Relaxed structures from a DFT study of the etch step (*Si)Si(OH)3 + HF(g) → *SiH + SiF(OH)3(g) (HF breaking the last Si-Si back bond; once the site has reacted with 2 H2O) on Si(111), with one H on each top Si atom

They can include metastable forms and reference structures, such as a clean host or a free molecule. Learned potentials proposed many of the starting structures, and made any amorphous part.

A slab (H18OSi54), relaxed in r2SCAN+rVV10 with the first 27 atoms held:
73
Lattice="11.531 0 0 -5.7655 9.9861 0 0 0 22.5" pbc="T T F"
H 1.922 1.11 6
H 5.765 1.11 6
H 9.609 1.11 6
H 0 4.438 6
H 3.844 4.438 6
H 7.687 4.438 6
H -1.922 7.767 6
H 1.922 7.767 6
H 5.766 7.767 6
Si 1.922 1.11 7.496
Si 5.765 1.11 7.496
Si 9.609 1.11 7.496
Si 0 4.438 7.496
Si 3.844 4.438 7.496
Si 7.687 4.438 7.496
Si -1.922 7.767 7.496
Si 1.922 7.767 7.496
Si 5.766 7.767 7.496
Si 0 0 8.28
Si 3.844 0 8.28
Si 7.687 0 8.28
Si -1.922 3.329 8.28
Si 1.922 3.329 8.28
Si 5.766 3.329 8.28
Si -3.844 6.657 8.28
Si 0 6.657 8.28
Si 3.844 6.657 8.28
Si 0.001 0 10.63
Si 3.844 0 10.631
Si 7.687 0 10.629
Si -1.921 3.328 10.63
Si 1.922 3.327 10.629
Si 5.766 3.327 10.629
Si -3.842 6.657 10.629
Si 0 6.657 10.629
Si 3.844 6.658 10.627
Si 0.001 2.218 11.418
Si 3.844 2.221 11.418
Si 7.688 2.218 11.418
Si -1.921 5.546 11.417
Si 1.924 5.546 11.411
Si 5.765 5.547 11.409
Si -3.843 8.875 11.418
Si 0.001 8.875 11.418
Si 3.844 8.877 11.414
Si 0.002 2.218 13.77
Si 3.844 2.213 13.772
Si 7.687 2.217 13.77
Si -1.92 5.544 13.768
Si 1.929 5.54 13.761
Si 5.762 5.54 13.759
Si -3.842 8.875 13.771
Si 0 8.875 13.77
Si 3.845 8.876 13.765
Si 1.922 1.106 14.537
Si 5.768 1.106 14.536
Si 9.611 1.108 14.529
Si 0.004 4.438 14.529
Si 3.847 4.425 14.548
Si 7.687 4.437 14.528
Si -1.92 7.762 14.531
Si 1.924 7.761 14.521
Si 5.766 7.76 14.52
H 1.919 1.1 16.031
H 5.772 1.1 16.031
H 9.611 1.104 16.025
H 0.003 4.44 16.025
H 7.687 4.441 16.024
H -1.92 7.762 16.027
H 1.932 7.758 16.019
H 5.759 7.755 16.019
O 3.849 4.318 16.207
H 3.897 5.14 16.702

A slab (H20O2Si54), relaxed in r2SCAN+rVV10 with the first 27 atoms held:
76
Lattice="11.531 0 0 -5.7655 9.9861 0 0 0 25" pbc="T T F"
H 1.922 1.11 6
H 5.765 1.11 6
H 9.609 1.11 6
H 0 4.438 6
H 3.844 4.438 6
H 7.687 4.438 6
H -1.922 7.767 6
H 1.922 7.767 6
H 5.766 7.767 6
Si 1.922 1.11 7.496
Si 5.765 1.11 7.496
Si 9.609 1.11 7.496
Si 0 4.438 7.496
Si 3.844 4.438 7.496
Si 7.687 4.438 7.496
Si -1.922 7.767 7.496
Si 1.922 7.767 7.496
Si 5.766 7.767 7.496
Si 0 0 8.28
Si 3.844 0 8.28
Si 7.687 0 8.28
Si -1.922 3.329 8.28
Si 1.922 3.329 8.28
Si 5.766 3.329 8.28
Si -3.844 6.657 8.28
Si 0 6.657 8.28
Si 3.844 6.657 8.28
Si 3.84 0.035 10.647
Si -1.91 3.318 10.628
Si 1.928 3.335 10.632
Si 5.77 3.325 10.644
Si 3.839 6.65 10.631
Si 7.654 6.644 10.648
Si -0.053 6.688 10.583
Si -5.753 9.979 10.63
Si 1.936 9.98 10.627
Si 1.855 5.586 11.305
Si 0.017 2.212 11.417
Si 7.699 2.21 11.414
Si -1.931 5.542 11.389
Si -3.831 8.87 11.423
Si 0 8.887 11.392
Si 3.859 8.867 11.417
Si 3.853 2.255 11.494
Si 5.736 5.522 11.491
Si 1.868 5.579 13.614
H 3.163 4.835 13.699
Si -1.828 5.531 13.727
Si 0.064 8.814 13.73
Si 0.055 2.187 13.77
Si 7.734 2.186 13.763
Si 3.9 8.847 13.77
Si -3.799 8.854 13.775
Si 3.917 2.188 13.88
Si 5.823 5.506 13.876
Si 5.839 1.01 14.523
Si 9.66 1.082 14.528
Si 0.07 4.407 14.509
Si 7.813 4.425 14.492
Si -1.866 7.738 14.514
Si 1.984 7.724 14.508
Si 1.969 1.076 14.567
Si 5.821 7.748 14.565
Si 4.389 4.122 15.179
H 5.891 0.942 16.016
H 9.645 1.091 16.024
H 7.889 4.408 15.992
H 0.07 4.472 16
O 3.119 4.793 16.014
H -1.852 7.727 16.01
H 1.933 7.685 15.999
H 1.906 1.051 16.061
H 5.81 7.809 16.06
H 6.193 3.412 16.413
O 5.264 3.636 16.506
H 3.273 4.76 16.964

A slab (H20O2Si54), relaxed in r2SCAN+rVV10 with the first 27 atoms held:
76
Lattice="11.531 0 0 -5.7655 9.9861 0 0 0 25" pbc="T T F"
H 1.922 1.11 6
H 5.765 1.11 6
H 9.609 1.11 6
H 0 4.438 6
H 3.844 4.438 6
H 7.687 4.438 6
H -1.922 7.767 6
H 1.922 7.767 6
H 5.766 7.767 6
Si 1.922 1.11 7.496
Si 5.765 1.11 7.496
Si 9.609 1.11 7.496
Si 0 4.438 7.496
Si 3.844 4.438 7.496
Si 7.687 4.438 7.496
Si -1.922 7.767 7.496
Si 1.922 7.767 7.496
Si 5.766 7.767 7.496
Si 0 0 8.28
Si 3.844 0 8.28
Si 7.687 0 8.28
Si -1.922 3.329 8.28
Si 1.922 3.329 8.28
Si 5.766 3.329 8.28
Si -3.844 6.657 8.28
Si 0 6.657 8.28
Si 3.844 6.657 8.28
Si 3.85 0.038 10.648
Si 11.52 0.001 10.629
Si 1.916 3.324 10.648
Si 5.759 3.324 10.631
Si 9.605 3.316 10.629
Si 0.031 6.645 10.646
Si -3.79 6.686 10.581
Si 3.836 6.654 10.629
Si 1.91 9.981 10.63
Si 5.822 5.579 11.274
Si -0.008 2.212 11.44
Si 7.678 2.212 11.419
Si -1.911 5.54 11.387
Si -3.841 8.886 11.382
Si -0.01 8.871 11.423
Si 3.832 8.871 11.414
Si 3.834 2.257 11.508
Si 1.946 5.521 11.494
Si 5.859 5.584 13.574
Si -1.978 5.53 13.722
Si -3.878 8.828 13.715
Si -0.029 2.194 13.798
Si 7.645 2.185 13.771
H 4.576 4.846 13.788
Si -0.035 8.861 13.774
Si 3.792 8.853 13.765
Si 3.782 2.191 13.899
Si 1.864 5.511 13.877
Si 9.572 1.084 14.535
Si -0.108 4.428 14.543
Si 7.65 4.413 14.492
Si -1.963 7.736 14.507
Si 5.727 7.737 14.469
Si 1.86 1.006 14.552
Si 5.733 1.08 14.573
Si 1.875 7.751 14.562
Si 3.263 4.116 15.207
H 1.816 0.842 16.031
H 9.564 1.075 16.031
H -0.238 4.472 16.028
H 7.601 4.494 15.984
H 4.908 5.515 15.998
H 5.764 7.649 15.966
H -1.984 7.729 16.003
H 5.805 1.048 16.066
H 1.892 7.815 16.056
O 2.239 3.415 16.309
O 4.306 4.82 16.278
H 2.241 3.827 17.178

A slab (H20O2Si54), relaxed in r2SCAN+rVV10 with the first 27 atoms held:
76
Lattice="11.531 0 0 -5.7655 9.9861 0 0 0 25" pbc="T T F"
H 1.922 1.11 6
H 5.765 1.11 6
H 9.609 1.11 6
H 0 4.438 6
H 3.844 4.438 6
H 7.687 4.438 6
H -1.922 7.767 6
H 1.922 7.767 6
H 5.766 7.767 6
Si 1.922 1.11 7.496
Si 5.765 1.11 7.496
Si 9.609 1.11 7.496
Si 0 4.438 7.496
Si 3.844 4.438 7.496
Si 7.687 4.438 7.496
Si -1.922 7.767 7.496
Si 1.922 7.767 7.496
Si 5.766 7.767 7.496
Si 0 0 8.28
Si 3.844 0 8.28
Si 7.687 0 8.28
Si -1.922 3.329 8.28
Si 1.922 3.329 8.28
Si 5.766 3.329 8.28
Si -3.844 6.657 8.28
Si 0 6.657 8.28
Si 3.844 6.657 8.28
Si 3.85 0.037 10.648
Si 1.918 3.326 10.644
Si 5.762 3.338 10.631
Si 9.598 3.319 10.627
Si 0.033 6.643 10.648
Si 3.848 6.649 10.632
Si -3.788 6.69 10.583
Si 1.91 9.979 10.63
Si 5.752 9.982 10.627
Si 5.835 5.589 11.304
Si -0.011 2.213 11.415
Si 7.673 2.211 11.417
Si -1.911 5.542 11.39
Si -3.841 8.89 11.39
Si -0.011 8.869 11.423
Si 3.83 8.866 11.417
Si 3.838 2.259 11.493
Si 1.952 5.522 11.493
Si 5.82 5.576 13.614
H 4.529 4.826 13.692
Si -2.009 5.526 13.728
Si -3.905 8.805 13.727
Si -0.049 2.193 13.764
Si 7.635 2.185 13.769
Si -0.042 8.849 13.774
Si 3.789 8.845 13.769
Si 3.778 2.187 13.879
Si 1.863 5.502 13.878
Si 1.85 1.006 14.503
Si 9.562 1.08 14.527
Si -0.121 4.426 14.513
Si 7.622 4.405 14.507
Si -1.974 7.734 14.514
Si 5.704 7.72 14.508
Si 5.724 1.071 14.566
Si 1.871 7.744 14.566
Si 3.301 4.123 15.181
H 1.799 0.946 16
H 9.577 1.089 16.024
H -0.202 4.414 16.008
H 7.617 4.468 15.998
O 4.536 4.86 16.012
H -1.99 7.726 16.009
H 5.76 7.687 15.999
H 5.785 1.049 16.06
H 1.882 7.81 16.06
H 1.676 3.06 16.411
O 2.445 3.624 16.515
H 4.419 4.77 16.964

A slab (H22O3Si54), relaxed in r2SCAN+rVV10 with the first 27 atoms held:
79
Lattice="11.531 0 0 -5.7655 9.9861 0 0 0 25" pbc="T T F"
H 1.922 1.11 6
H 5.765 1.11 6
H 9.609 1.11 6
H 0 4.438 6
H 3.844 4.438 6
H 7.687 4.438 6
H -1.922 7.767 6
H 1.922 7.767 6
H 5.766 7.767 6
Si 1.922 1.11 7.496
Si 5.765 1.11 7.496
Si 9.609 1.11 7.496
Si 0 4.438 7.496
Si 3.844 4.438 7.496
Si 7.687 4.438 7.496
Si -1.922 7.767 7.496
Si 1.922 7.767 7.496
Si 5.766 7.767 7.496
Si 0 0 8.28
Si 3.844 0 8.28
Si 7.687 0 8.28
Si -1.922 3.329 8.28
Si 1.922 3.329 8.28
Si 5.766 3.329 8.28
Si -3.844 6.657 8.28
Si 0 6.657 8.28
Si 3.844 6.657 8.28
Si 7.684 0.008 10.629
Si 11.519 0.007 10.621
Si 1.931 3.328 10.644
Si 5.755 3.331 10.628
Si 9.601 3.337 10.626
Si -3.84 6.662 10.609
Si -1.917 9.941 10.588
Si 0.062 6.625 10.676
Si 3.844 6.653 10.654
Si 3.842 2.154 11.338
Si -0.008 2.227 11.403
Si 7.677 2.231 11.412
Si -1.917 5.564 11.39
Si 5.782 5.56 11.413
Si -3.852 8.882 11.376
Si 0.003 8.868 11.403
Si 3.836 8.882 11.419
Si 1.99 5.507 11.59
Si -0.049 2.249 13.747
Si 3.767 2.179 13.655
Si -1.999 5.609 13.726
Si -3.874 8.937 13.709
Si -0.068 8.975 13.743
Si 7.649 2.268 13.763
Si 5.825 5.674 13.758
Si 3.803 8.907 13.769
H 3.634 3.631 13.85
Si 1.853 5.602 14.046
H 4.579 5.032 14.219
Si 1.872 1.139 14.502
Si 9.563 1.143 14.518
Si 5.701 1.204 14.514
Si -0.144 4.467 14.513
Si 7.66 4.481 14.538
Si -1.969 7.827 14.5
Si 5.768 7.869 14.528
Si 1.825 7.898 14.553
H 1.898 1.089 15.993
H 9.582 1.142 16.015
H 5.685 1.178 16.01
H -0.344 4.344 15.999
H 7.704 4.483 16.032
H -1.975 7.814 15.997
H 5.888 7.96 16.011
H 1.835 8.053 16.042
Si 2.92 5.112 16.127
O 3.488 3.583 16.28
O 4.129 6.125 16.575
H 3.844 6.92 17.033
H 3.842 3.36 17.147
H 0.885 5.056 17.091
O 1.757 5.436 17.241

A slab (H22O3Si54), relaxed in r2SCAN+rVV10 with the first 27 atoms held:
79
Lattice="11.531 0 0 -5.7655 9.9861 0 0 0 25" pbc="T T F"
H 1.922 1.11 6
H 5.765 1.11 6
H 9.609 1.11 6
H 0 4.438 6
H 3.844 4.438 6
H 7.687 4.438 6
H -1.922 7.767 6
H 1.922 7.767 6
H 5.766 7.767 6
Si 1.922 1.11 7.496
Si 5.765 1.11 7.496
Si 9.609 1.11 7.496
Si 0 4.438 7.496
Si 3.844 4.438 7.496
Si 7.687 4.438 7.496
Si -1.922 7.767 7.496
Si 1.922 7.767 7.496
Si 5.766 7.767 7.496
Si 0 0 8.28
Si 3.844 0 8.28
Si 7.687 0 8.28
Si -1.922 3.329 8.28
Si 1.922 3.329 8.28
Si 5.766 3.329 8.28
Si -3.844 6.657 8.28
Si 0 6.657 8.28
Si 3.844 6.657 8.28
Si 7.685 0.006 10.629
Si 11.518 0.006 10.623
Si 1.928 3.332 10.643
Si 5.76 3.335 10.627
Si 9.598 3.338 10.625
Si -3.841 6.665 10.611
Si -1.915 9.941 10.589
Si 0.062 6.623 10.675
Si 3.842 6.652 10.656
Si 3.844 2.161 11.322
Si -0.01 2.227 11.397
Si 7.678 2.228 11.415
Si -1.919 5.564 11.39
Si 5.781 5.563 11.418
Si -3.851 8.885 11.381
Si 0.005 8.865 11.401
Si 3.837 8.879 11.424
Si 1.988 5.508 11.596
Si 3.788 2.169 13.633
Si -0.058 2.254 13.74
Si -2.007 5.605 13.724
Si -3.872 8.925 13.718
Si -0.058 8.961 13.739
Si 7.648 2.263 13.767
Si 5.822 5.672 13.765
Si 3.803 8.902 13.775
H 3.656 3.614 13.882
Si 1.862 5.587 14.054
H 4.569 5.037 14.218
Si 1.874 1.144 14.465
Si 9.563 1.139 14.521
Si 5.707 1.185 14.515
Si -0.147 4.471 14.507
Si 7.656 4.476 14.545
Si -1.96 7.821 14.502
Si 5.767 7.865 14.542
Si 1.83 7.883 14.56
H 1.924 1.147 15.968
H 9.589 1.145 16.017
H 5.672 1.163 16.008
H -0.348 4.342 15.993
H 7.707 4.482 16.038
H -1.965 7.808 15.998
H 1.823 8.049 16.046
H 5.898 7.965 16.022
Si 2.933 5.081 16.15
O 3.604 3.615 16.42
H 3.025 2.848 16.453
O 4.126 6.141 16.508
H 0.855 5.133 17.044
H 3.881 6.814 17.148
O 1.754 5.413 17.241

A slab (H22O3Si54), relaxed in r2SCAN+rVV10 with the first 27 atoms held:
79
Lattice="11.531 0 0 -5.7655 9.9861 0 0 0 25" pbc="T T F"
H 1.922 1.11 6
H 5.765 1.11 6
H 9.609 1.11 6
H 0 4.438 6
H 3.844 4.438 6
H 7.687 4.438 6
H -1.922 7.767 6
H 1.922 7.767 6
H 5.766 7.767 6
Si 1.922 1.11 7.496
Si 5.765 1.11 7.496
Si 9.609 1.11 7.496
Si 0 4.438 7.496
Si 3.844 4.438 7.496
Si 7.687 4.438 7.496
Si -1.922 7.767 7.496
Si 1.922 7.767 7.496
Si 5.766 7.767 7.496
Si 0 0 8.28
Si 3.844 0 8.28
Si 7.687 0 8.28
Si -1.922 3.329 8.28
Si 1.922 3.329 8.28
Si 5.766 3.329 8.28
Si -3.844 6.657 8.28
Si 0 6.657 8.28
Si 3.844 6.657 8.28
Si 1.929 3.325 10.645
Si 9.607 3.314 10.621
Si -3.831 6.665 10.607
Si -0.028 6.678 10.592
Si 3.851 6.651 10.627
Si 1.924 9.982 10.629
Si 5.768 9.978 10.626
Si 3.846 0.069 10.675
Si 5.762 3.332 10.654
Si 1.883 5.567 11.331
Si 0 2.21 11.406
Si 7.687 2.211 11.424
Si -1.92 5.537 11.373
Si 5.794 5.557 11.407
Si -3.829 8.877 11.395
Si -0.007 8.88 11.401
Si 3.847 8.865 11.41
Si 3.846 2.294 11.596
Si 1.805 5.517 13.645
Si -0.004 2.164 13.75
Si -1.912 5.494 13.703
Si -3.844 8.786 13.733
Si 0.025 8.782 13.74
Si 7.684 2.167 13.775
Si 5.894 5.534 13.75
Si 3.856 8.822 13.76
H 2.993 4.708 13.982
Si 3.85 2.126 14.05
H 4.701 4.774 14.178
Si 1.866 0.976 14.528
Si 9.609 1.055 14.521
Si -0.033 4.384 14.499
Si 7.759 4.387 14.536
Si -1.91 7.696 14.501
Si 1.946 7.684 14.5
Si 5.775 7.719 14.535
Si 5.824 0.962 14.564
H 1.662 0.878 16.011
H 5.971 0.867 16.046
H 9.624 1.064 16.017
H -0.047 4.447 15.99
H 7.923 4.467 16.014
H -1.915 7.692 15.997
H 1.933 7.65 15.998
H 5.795 7.751 16.03
Si 3.945 3.26 16.153
H 2.847 5.242 16.151
O 5.465 3.806 16.433
O 2.812 4.369 16.551
O 3.757 2.05 17.241
H 2.882 1.665 17.332
H 5.829 3.576 17.292

A slab (H22O3Si54), relaxed in r2SCAN+rVV10 with the first 27 atoms held:
79
Lattice="11.531 0 0 -5.7655 9.9861 0 0 0 27.5" pbc="T T F"
H 1.922 1.11 6
H 5.765 1.11 6
H 9.609 1.11 6
H 0 4.438 6
H 3.844 4.438 6
H 7.687 4.438 6
H -1.922 7.767 6
H 1.922 7.767 6
H 5.766 7.767 6
Si 1.922 1.11 7.496
Si 5.765 1.11 7.496
Si 9.609 1.11 7.496
Si 0 4.438 7.496
Si 3.844 4.438 7.496
Si 7.687 4.438 7.496
Si -1.922 7.767 7.496
Si 1.922 7.767 7.496
Si 5.766 7.767 7.496
Si 0 0 8.28
Si 3.844 0 8.28
Si 7.687 0 8.28
Si -1.922 3.329 8.28
Si 1.922 3.329 8.28
Si 5.766 3.329 8.28
Si -3.844 6.657 8.28
Si 0 6.657 8.28
Si 3.844 6.657 8.28
Si 7.684 0.008 10.629
Si 11.519 0.007 10.621
Si 1.931 3.328 10.644
Si 5.754 3.331 10.628
Si 9.601 3.337 10.625
Si -3.84 6.662 10.609
Si -1.917 9.941 10.588
Si 0.062 6.625 10.675
Si 3.844 6.654 10.654
Si 3.842 2.153 11.339
Si -0.008 2.227 11.403
Si 7.677 2.231 11.412
Si -1.917 5.564 11.39
Si 5.781 5.56 11.413
Si -3.852 8.882 11.377
Si 0.004 8.868 11.403
Si 3.836 8.882 11.419
Si 1.99 5.507 11.59
Si -0.049 2.25 13.747
Si 3.767 2.179 13.655
Si -1.999 5.609 13.726
Si -3.874 8.938 13.71
Si -0.068 8.975 13.743
Si 7.648 2.268 13.762
H 3.636 3.632 13.849
Si 5.825 5.675 13.758
Si 3.803 8.908 13.769
Si 1.853 5.602 14.045
H 4.578 5.034 14.219
Si 1.872 1.14 14.502
Si 9.563 1.144 14.518
Si 5.702 1.204 14.514
Si -0.145 4.468 14.513
Si 7.66 4.481 14.537
Si -1.969 7.827 14.501
Si 5.768 7.869 14.529
Si 1.825 7.898 14.553
H 1.897 1.091 15.994
H 9.582 1.144 16.015
H 5.686 1.177 16.009
H -0.343 4.346 15.999
H 7.705 4.483 16.032
H -1.975 7.814 15.997
H 5.887 7.96 16.012
H 1.834 8.053 16.042
Si 2.919 5.112 16.126
O 3.485 3.582 16.28
O 4.13 6.122 16.576
H 3.846 6.92 17.03
H 3.831 3.357 17.149
H 0.881 5.063 17.085
O 1.755 5.435 17.24

A slab (FH23O3Si54), relaxed in r2SCAN+rVV10 with the first 27 atoms held:
81
Lattice="11.531 0 0 -5.7655 9.9861 0 0 0 27.5" pbc="T T F"
H 1.922 1.11 6
H 5.765 1.11 6
H 9.609 1.11 6
H 0 4.438 6
H 3.844 4.438 6
H 7.687 4.438 6
H -1.922 7.767 6
H 1.922 7.767 6
H 5.766 7.767 6
Si 1.922 1.11 7.496
Si 5.765 1.11 7.496
Si 9.609 1.11 7.496
Si 0 4.438 7.496
Si 3.844 4.438 7.496
Si 7.687 4.438 7.496
Si -1.922 7.767 7.496
Si 1.922 7.767 7.496
Si 5.766 7.767 7.496
Si 0 0 8.28
Si 3.844 0 8.28
Si 7.687 0 8.28
Si -1.922 3.329 8.28
Si 1.922 3.329 8.28
Si 5.766 3.329 8.28
Si -3.844 6.657 8.28
Si 0 6.657 8.28
Si 3.844 6.657 8.28
Si 7.685 0.008 10.629
Si 11.519 0.007 10.622
Si 1.93 3.326 10.644
Si 5.755 3.33 10.628
Si 9.602 3.337 10.626
Si -3.84 6.66 10.611
Si -1.919 9.94 10.587
Si 0.06 6.627 10.674
Si 3.848 6.656 10.654
Si 3.842 2.152 11.337
Si -0.007 2.227 11.406
Si 7.678 2.231 11.413
Si -1.916 5.562 11.393
Si 5.781 5.558 11.417
Si -3.853 8.879 11.376
Si 0.002 8.87 11.4
Si 3.837 8.883 11.422
Si 1.992 5.509 11.579
Si 3.762 2.174 13.652
Si -1.994 5.609 13.729
Si -3.881 8.929 13.708
Si -0.072 8.98 13.738
Si -0.047 2.246 13.753
Si 7.65 2.268 13.763
H 3.619 3.627 13.844
Si 5.828 5.671 13.764
Si 3.804 8.909 13.773
Si 1.847 5.618 14.029
H 4.591 5.011 14.228
Si 1.871 1.129 14.502
Si 9.562 1.144 14.525
Si 5.7 1.208 14.513
Si -0.137 4.467 14.513
Si 7.666 4.48 14.54
Si -1.969 7.829 14.5
Si 5.763 7.864 14.54
Si 1.822 7.91 14.552
H 1.9 1.073 15.993
H 9.579 1.145 16.021
H 5.681 1.181 16.008
H -0.317 4.359 16.005
H 7.709 4.481 16.034
H -1.972 7.817 15.996
H 5.891 7.96 16.02
H 1.824 8.061 16.038
Si 2.935 5.118 16.084
O 3.38 3.556 16.276
O 4.151 6.099 16.548
H 3.762 3.327 17.129
H 0.878 5.133 17.081
O 1.764 5.486 17.226
H 3.93 6.774 17.208
H 2.159 6.739 18.156
F 2.694 7.44 18.523

A slab (FH23O3Si54), relaxed in r2SCAN+rVV10 with the first 27 atoms held:
81
Lattice="11.531 0 0 -5.7655 9.9861 0 0 0 27.5" pbc="T T F"
H 1.922 1.11 6
H 5.765 1.11 6
H 9.609 1.11 6
H 0 4.438 6
H 3.844 4.438 6
H 7.687 4.438 6
H -1.922 7.767 6
H 1.922 7.767 6
H 5.766 7.767 6
Si 1.922 1.11 7.496
Si 5.765 1.11 7.496
Si 9.609 1.11 7.496
Si 0 4.438 7.496
Si 3.844 4.438 7.496
Si 7.687 4.438 7.496
Si -1.922 7.767 7.496
Si 1.922 7.767 7.496
Si 5.766 7.767 7.496
Si 0 0 8.28
Si 3.844 0 8.28
Si 7.687 0 8.28
Si -1.922 3.329 8.28
Si 1.922 3.329 8.28
Si 5.766 3.329 8.28
Si -3.844 6.657 8.28
Si 0 6.657 8.28
Si 3.844 6.657 8.28
Si 7.685 0.005 10.629
Si 11.518 0.005 10.621
Si 1.923 3.333 10.643
Si 5.762 3.336 10.628
Si 9.603 3.336 10.626
Si -3.835 6.661 10.61
Si -1.919 9.948 10.591
Si 0.058 6.627 10.674
Si 3.846 6.655 10.654
Si 3.841 2.171 11.329
Si -0.008 2.223 11.406
Si 7.68 2.228 11.411
Si -1.915 5.56 11.396
Si 5.784 5.563 11.414
Si -3.852 8.88 11.374
Si 0.001 8.87 11.401
Si 3.838 8.881 11.424
Si 1.989 5.512 11.586
Si 3.756 2.137 13.642
Si -1.992 5.596 13.735
Si -3.886 8.91 13.705
Si -0.071 8.954 13.74
Si -0.047 2.24 13.751
Si 7.652 2.26 13.76
Si 5.826 5.664 13.76
Si 3.802 8.901 13.775
H 3.634 3.575 13.953
Si 1.847 5.608 14.034
H 4.585 5 14.211
Si 1.862 1.106 14.502
Si 9.564 1.136 14.525
Si 5.706 1.182 14.5
Si -0.134 4.456 14.522
Si 7.663 4.471 14.538
Si -1.974 7.816 14.503
Si 5.758 7.853 14.544
Si 1.825 7.897 14.559
H 1.908 1.063 15.992
H 9.578 1.143 16.02
H 5.67 1.186 15.998
H -0.314 4.332 16.008
H 7.7 4.469 16.033
H -1.979 7.811 15.999
H 5.908 7.96 16.02
H 1.82 8.064 16.042
Si 2.917 5.119 16.11
H 4.1 3.187 16.211
O 3.276 3.58 16.511
O 4.123 6.157 16.45
H 0.928 5.026 17.237
O 1.74 5.541 17.212
H 4.007 6.691 17.253
H 2.254 6.681 18.252
F 2.856 7.314 18.632

A slab (FH23O3Si54), relaxed in r2SCAN+rVV10 with the first 27 atoms held:
81
Lattice="11.531 0 0 -5.7655 9.9861 0 0 0 27.5" pbc="T T F"
H 1.922 1.11 6
H 5.765 1.11 6
H 9.609 1.11 6
H 0 4.438 6
H 3.844 4.438 6
H 7.687 4.438 6
H -1.922 7.767 6
H 1.922 7.767 6
H 5.766 7.767 6
Si 1.922 1.11 7.496
Si 5.765 1.11 7.496
Si 9.609 1.11 7.496
Si 0 4.438 7.496
Si 3.844 4.438 7.496
Si 7.687 4.438 7.496
Si -1.922 7.767 7.496
Si 1.922 7.767 7.496
Si 5.766 7.767 7.496
Si 0 0 8.28
Si 3.844 0 8.28
Si 7.687 0 8.28
Si -1.922 3.329 8.28
Si 1.922 3.329 8.28
Si 5.766 3.329 8.28
Si -3.844 6.657 8.28
Si 0 6.657 8.28
Si 3.844 6.657 8.28
Si 7.675 0.004 10.625
Si 11.52 0.007 10.62
Si 5.763 3.334 10.625
Si 9.602 3.33 10.628
Si -3.808 6.67 10.594
Si 3.843 6.65 10.645
Si -1.921 9.97 10.608
Si 1.921 3.337 10.651
Si 0.061 6.621 10.678
Si 5.809 5.575 11.344
Si -0.008 2.222 11.416
Si 3.84 2.197 11.382
Si 7.676 2.222 11.416
Si -1.911 5.551 11.404
Si -3.853 8.879 11.379
Si -0.007 8.864 11.402
Si 3.833 8.881 11.395
Si 1.992 5.51 11.603
Si 3.765 2.109 13.715
Si -2.02 5.561 13.743
Si 5.787 5.634 13.663
Si -3.886 8.88 13.716
Si -0.077 8.916 13.742
Si 3.779 8.908 13.734
Si -0.051 2.245 13.763
Si 7.635 2.238 13.768
H 4.478 5.026 13.961
Si 1.839 5.591 14.064
H 3.684 3.511 14.179
Si 1.838 1.07 14.512
Si 5.713 1.127 14.525
Si 9.561 1.13 14.522
Si 7.602 4.456 14.525
Si -1.98 7.777 14.513
Si 5.719 7.815 14.463
Si -0.152 4.452 14.565
Si 1.833 7.883 14.555
H 1.858 0.962 16
H 5.698 1.115 16.023
H 9.575 1.108 16.016
H -0.309 4.335 16.044
H 7.608 4.484 16.018
H -1.986 7.787 16.008
H 5.751 7.802 15.967
H 1.879 8.095 16.031
Si 2.797 5.013 16.18
O 4.352 5.363 16.526
H 4.666 6.273 16.507
H 3.481 2.888 16.607
O 2.673 3.41 16.616
O 1.749 5.783 17.16
H 1.547 3.195 17.782
H 1.268 5.233 17.796
F 0.858 3.399 18.405

A slab (H20Si53), relaxed in r2SCAN+rVV10 with the first 27 atoms held:
73
Lattice="11.531 0 0 -5.7655 9.9861 0 0 0 27.5" pbc="T T F"
H 1.922 1.11 6
H 5.766 1.11 6
H 9.609 1.11 6
H 0 4.438 6
H 3.844 4.438 6
H 7.687 4.438 6
H -1.922 7.767 6
H 1.922 7.767 6
H 5.766 7.767 6
Si 1.922 1.11 7.496
Si 5.766 1.11 7.496
Si 9.609 1.11 7.496
Si 0 4.438 7.496
Si 3.844 4.438 7.496
Si 7.687 4.438 7.496
Si -1.922 7.767 7.496
Si 1.922 7.767 7.496
Si 5.766 7.767 7.496
Si 0 0 8.28
Si 3.844 0 8.28
Si 7.687 0 8.28
Si -1.922 3.329 8.28
Si 1.922 3.329 8.28
Si 5.766 3.329 8.28
Si -3.844 6.658 8.28
Si 0 6.658 8.28
Si 3.844 6.658 8.28
Si -0.001 0.001 10.628
Si 3.843 0.001 10.623
Si 7.688 0.001 10.628
Si -1.921 3.328 10.628
Si 1.921 3.329 10.634
Si 5.766 3.328 10.634
Si 0.003 6.657 10.625
Si 3.845 6.658 10.635
Si 7.686 6.656 10.624
Si 0 2.219 11.418
Si 3.843 2.216 11.419
Si 7.689 2.219 11.417
Si -1.92 5.549 11.406
Si 1.923 5.549 11.423
Si 5.767 5.547 11.422
Si -3.844 8.875 11.407
Si 0 8.878 11.407
Si 3.844 8.877 11.418
Si 3.839 2.089 13.765
Si 0.001 2.22 13.768
Si 7.688 2.222 13.768
Si -1.916 5.551 13.753
Si 1.811 5.619 13.77
Si 5.882 5.61 13.768
Si -3.845 8.873 13.754
Si -0.005 8.884 13.754
Si 3.842 8.877 13.769
H 3.823 3.437 14.356
H 4.725 4.929 14.37
H 2.98 4.962 14.378
Si 1.899 1.073 14.536
Si 5.785 1.084 14.537
Si 9.61 1.111 14.527
Si -0.034 4.437 14.537
Si 7.734 4.438 14.536
Si -1.921 7.768 14.521
Si 1.899 7.809 14.536
Si 5.781 7.799 14.538
H 1.903 1.062 16.031
H 5.784 1.07 16.032
H 9.61 1.111 16.023
H -0.048 4.444 16.032
H 7.744 4.445 16.031
H -1.921 7.768 16.017
H 1.888 7.814 16.032
H 5.794 7.805 16.033
